Relaxed surfaces of PdCa2O4 (Pbam)

Miller indices refer to the conventional cell with roughly a = 5.7 Å, b = 9.7 Å, c = 3.1 Å. A slab's termination, or an adsorbate's site, needn't be the most stable one. Unless it was free, the lattice is the bulk crystal's, which may come from another functional.

A (010) slab (8 Ca, 16 O and 4 Pd atoms), relaxed in r2SCAN with the first 14 atoms held:
28
Lattice="3.2037 0 0 0 5.7562 0 0 0 32.583" pbc="T T F"
O 1.602 4.104 12.221
Pd 0 2.878 12.681
O 1.602 1.652 13.142
Ca 1.602 5.281 14.424
O 0 3.646 14.538
O 0 0.768 15.536
Ca 1.602 2.403 15.65
O 1.602 4.53 16.933
Pd 0 0 17.393
O 1.602 1.226 17.853
Ca 1.602 3.353 19.135
O 0 4.988 19.25
O 0 2.11 20.247
Ca 1.602 0.475 20.362
O 1.602 4.612 7.611
Pd 0 5.731 8.11
O 1.602 1.133 8.586
Ca 1.602 3.239 9.562
O 0 4.916 9.863
O 0 2.098 10.83
Ca 1.602 0.461 10.981
O 1.602 4.088 21.648
Pd 0 2.86 22.109
O 1.602 1.631 22.537
Ca 1.602 5.22 23.827
O 0 3.575 24.02
O 0 0.641 24.922
Ca 1.602 2.139 24.896

A (111) slab (16 Ca, 32 O and 8 Pd atoms), relaxed in r2SCAN:
56
Lattice="6.5877 0 0 1.558 9.8298 0 0 0 24.8728" pbc="T T F"
O 6.856 1.791 7.551
Ca 1.233 6.778 7.843
O 2.882 3.108 7.916
Ca 4.621 1.573 8.023
O 6.919 8.804 8.053
O 5.734 6.296 8.243
O 2.908 0.198 8.599
Pd 1.04 3.236 8.564
Pd 5.124 8.193 8.593
Ca 3.924 4.986 8.735
Ca 0.67 0.06 8.953
O 3.197 7.5 9.022
O 1.67 5.068 9.293
O 5.695 3.546 9.394
O 5.333 0.914 10.156
O 1.252 2.349 10.319
Ca 6.355 5.741 10.417
O 5.316 8.024 10.536
Ca 3.124 0.87 10.781
O 4.147 5.533 10.974
Pd 5.97 2.538 11.125
Pd 3.455 7.411 11.096
O 2.821 9.322 11.191
Ca 2.285 4.299 11.415
O 1.628 6.759 11.74
Ca 7.212 9.08 11.723
O 4.136 2.763 11.986
O 6.654 4.198 12.061
O 3.761 0.052 12.812
O 6.279 1.487 12.887
Ca 4.761 4.999 13.15
O 3.758 7.32 13.133
Ca 3.1 9.78 13.458
Pd 4.445 1.711 13.747
O 2.564 4.757 13.682
Pd 1.93 6.668 13.776
O 7.826 8.546 13.898
Ca 0.703 3.379 14.092
O 6.657 6.055 14.337
Ca 5.618 8.338 14.456
O 2.575 1.9 14.554
O 5.082 3.336 14.717
O 4.72 0.703 15.478
O 3.716 9.011 15.579
Ca 3.157 4.189 15.92
O 2.189 6.579 15.851
Ca 1.462 9.094 16.138
Pd 2.787 1.014 16.309
O 0.919 4.051 16.273
Pd 6.849 5.886 16.28
O 6.239 7.783 16.63
O 5.054 5.275 16.82
Ca 5.794 2.676 16.85
O 0.946 1.141 16.957
Ca 4.153 7.301 17.029
O 3.559 2.458 17.322

A (130) slab (16 Ca, 32 O and 8 Pd atoms), relaxed in r2SCAN:
56
Lattice="3.2037 0 0 0 19.6723 0 0 0 25.8155" pbc="T T F"
O 0 16.525 7.65
O 0 19.665 7.9
O 1.602 14.157 8.04
Ca 1.602 18.024 8.007
Ca 1.602 1.366 8.621
O 1.602 4.129 8.639
Pd 0 5.348 8.868
Pd 0 15.079 8.892
O 1.602 6.674 9.034
Ca 1.602 8.897 9.084
O 0 10.402 9.261
Ca 1.602 12.246 9.281
O 1.602 15.958 9.884
O 0 2.111 10.204
O 0 13.488 10.25
O 1.602 19.419 10.489
O 0 5.087 10.851
Ca 1.602 3.404 11.125
O 1.602 8.96 11.306
Pd 0 0.571 11.477
Pd 0 10.261 11.457
Ca 1.602 6.533 11.606
O 1.602 11.54 11.633
Ca 1.602 14.229 11.669
Ca 1.602 17.344 11.743
O 0 15.718 12.409
O 1.602 1.42 12.51
O 0 18.651 12.714
O 0 7.153 13.102
O 1.602 4.712 13.306
O 0 10.086 13.407
Ca 1.602 8.46 14.073
Ca 1.602 11.575 14.147
O 1.602 14.264 14.183
Ca 1.602 19.271 14.21
Pd 0 5.561 14.338
Pd 0 15.543 14.359
O 1.602 16.844 14.509
Ca 1.602 2.728 14.691
O 0 1.045 14.964
O 1.602 6.385 15.327
O 0 4.021 15.611
O 0 12.317 15.566
O 1.602 9.846 15.931
Ca 1.602 13.559 16.535
O 0 15.403 16.554
Ca 1.602 16.908 16.732
O 1.602 19.131 16.781
Pd 0 0.785 16.948
Pd 0 10.725 16.923
O 1.602 2.003 17.177
Ca 1.602 4.766 17.194
Ca 1.602 7.78 17.808
O 1.602 11.647 17.776
O 0 6.139 17.915
O 0 9.279 18.166

A (110) slab (24 Ca, 48 O and 12 Pd atoms), relaxed in r2SCAN:
84
Lattice="6.4075 0 0 0 11.0419 0 0 0 30.7629" pbc="T T F"
Ca 1.602 8.534 7.838
Ca 4.806 4.939 8.704
O 0.079 9.74 8.68
O 3.125 9.74 8.68
O 4.806 2.65 9.206
O 1.602 2.617 9.259
Ca 4.806 0.091 9.387
Ca 1.602 0.269 9.465
O 4.806 7.415 9.668
O 1.602 7.456 9.681
O 3.286 4.877 10.145
O 6.325 4.877 10.145
Pd 3.22 8.505 10.401
Pd 6.391 8.505 10.401
Pd 0.006 2.917 10.504
Pd 3.198 2.917 10.504
O 3.218 0.931 10.851
O 6.393 0.931 10.851
O 1.602 9.538 11.227
O 4.806 9.533 11.188
Ca 1.602 5.716 11.285
Ca 4.806 5.685 11.672
O 1.602 3.219 11.772
O 4.806 3.193 11.801
O 3.218 7.34 12.013
O 6.394 7.34 12.013
Ca 1.602 0.703 12.491
Ca 4.806 0.746 12.469
Ca 1.602 8.214 13.381
Ca 4.806 8.296 13.397
O 0.008 1.694 13.789
O 3.196 1.694 13.789
O 1.602 5.762 14.092
O 4.806 5.753 14.095
Ca 1.602 3.303 14.244
Ca 4.806 3.27 14.268
O 1.602 10.489 14.57
O 4.806 10.493 14.562
O 0 7.979 15.027
O 3.204 7.979 15.027
Pd 0.004 0.481 15.381
Pd 3.2 0.481 15.381
Pd 0.004 6.002 15.381
Pd 3.2 6.002 15.381
O 0 4.024 15.736
O 3.204 4.024 15.736
O 1.602 1.514 16.193
O 4.806 1.51 16.201
Ca 1.602 8.7 16.519
Ca 4.806 8.733 16.494
O 1.602 6.241 16.671
O 4.806 6.25 16.668
O 0.008 10.309 16.974
O 3.196 10.309 16.974
Ca 4.806 3.708 17.366
Ca 1.602 3.789 17.382
Ca 4.806 0.215 18.294
Ca 1.602 0.258 18.272
O 3.218 4.664 18.749
O 6.394 4.664 18.749
O 1.602 8.784 18.991
O 4.806 8.81 18.961
Ca 4.806 6.318 19.091
O 1.602 2.465 19.536
Ca 1.602 6.287 19.477
O 4.806 2.47 19.575
O 3.218 0.03 19.912
O 6.393 0.03 19.912
Pd 0.006 9.086 20.259
Pd 3.198 9.086 20.259
Pd 3.22 3.498 20.362
Pd 6.391 3.498 20.362
O 3.286 7.126 20.618
O 6.325 7.126 20.618
O 1.602 4.547 21.082
O 4.806 4.588 21.095
Ca 1.602 0.692 21.298
Ca 4.806 0.871 21.376
O 1.602 9.386 21.504
O 4.806 9.353 21.557
O 0.079 2.263 22.083
O 3.125 2.263 22.083
Ca 4.806 7.064 22.059
Ca 1.602 3.469 22.925
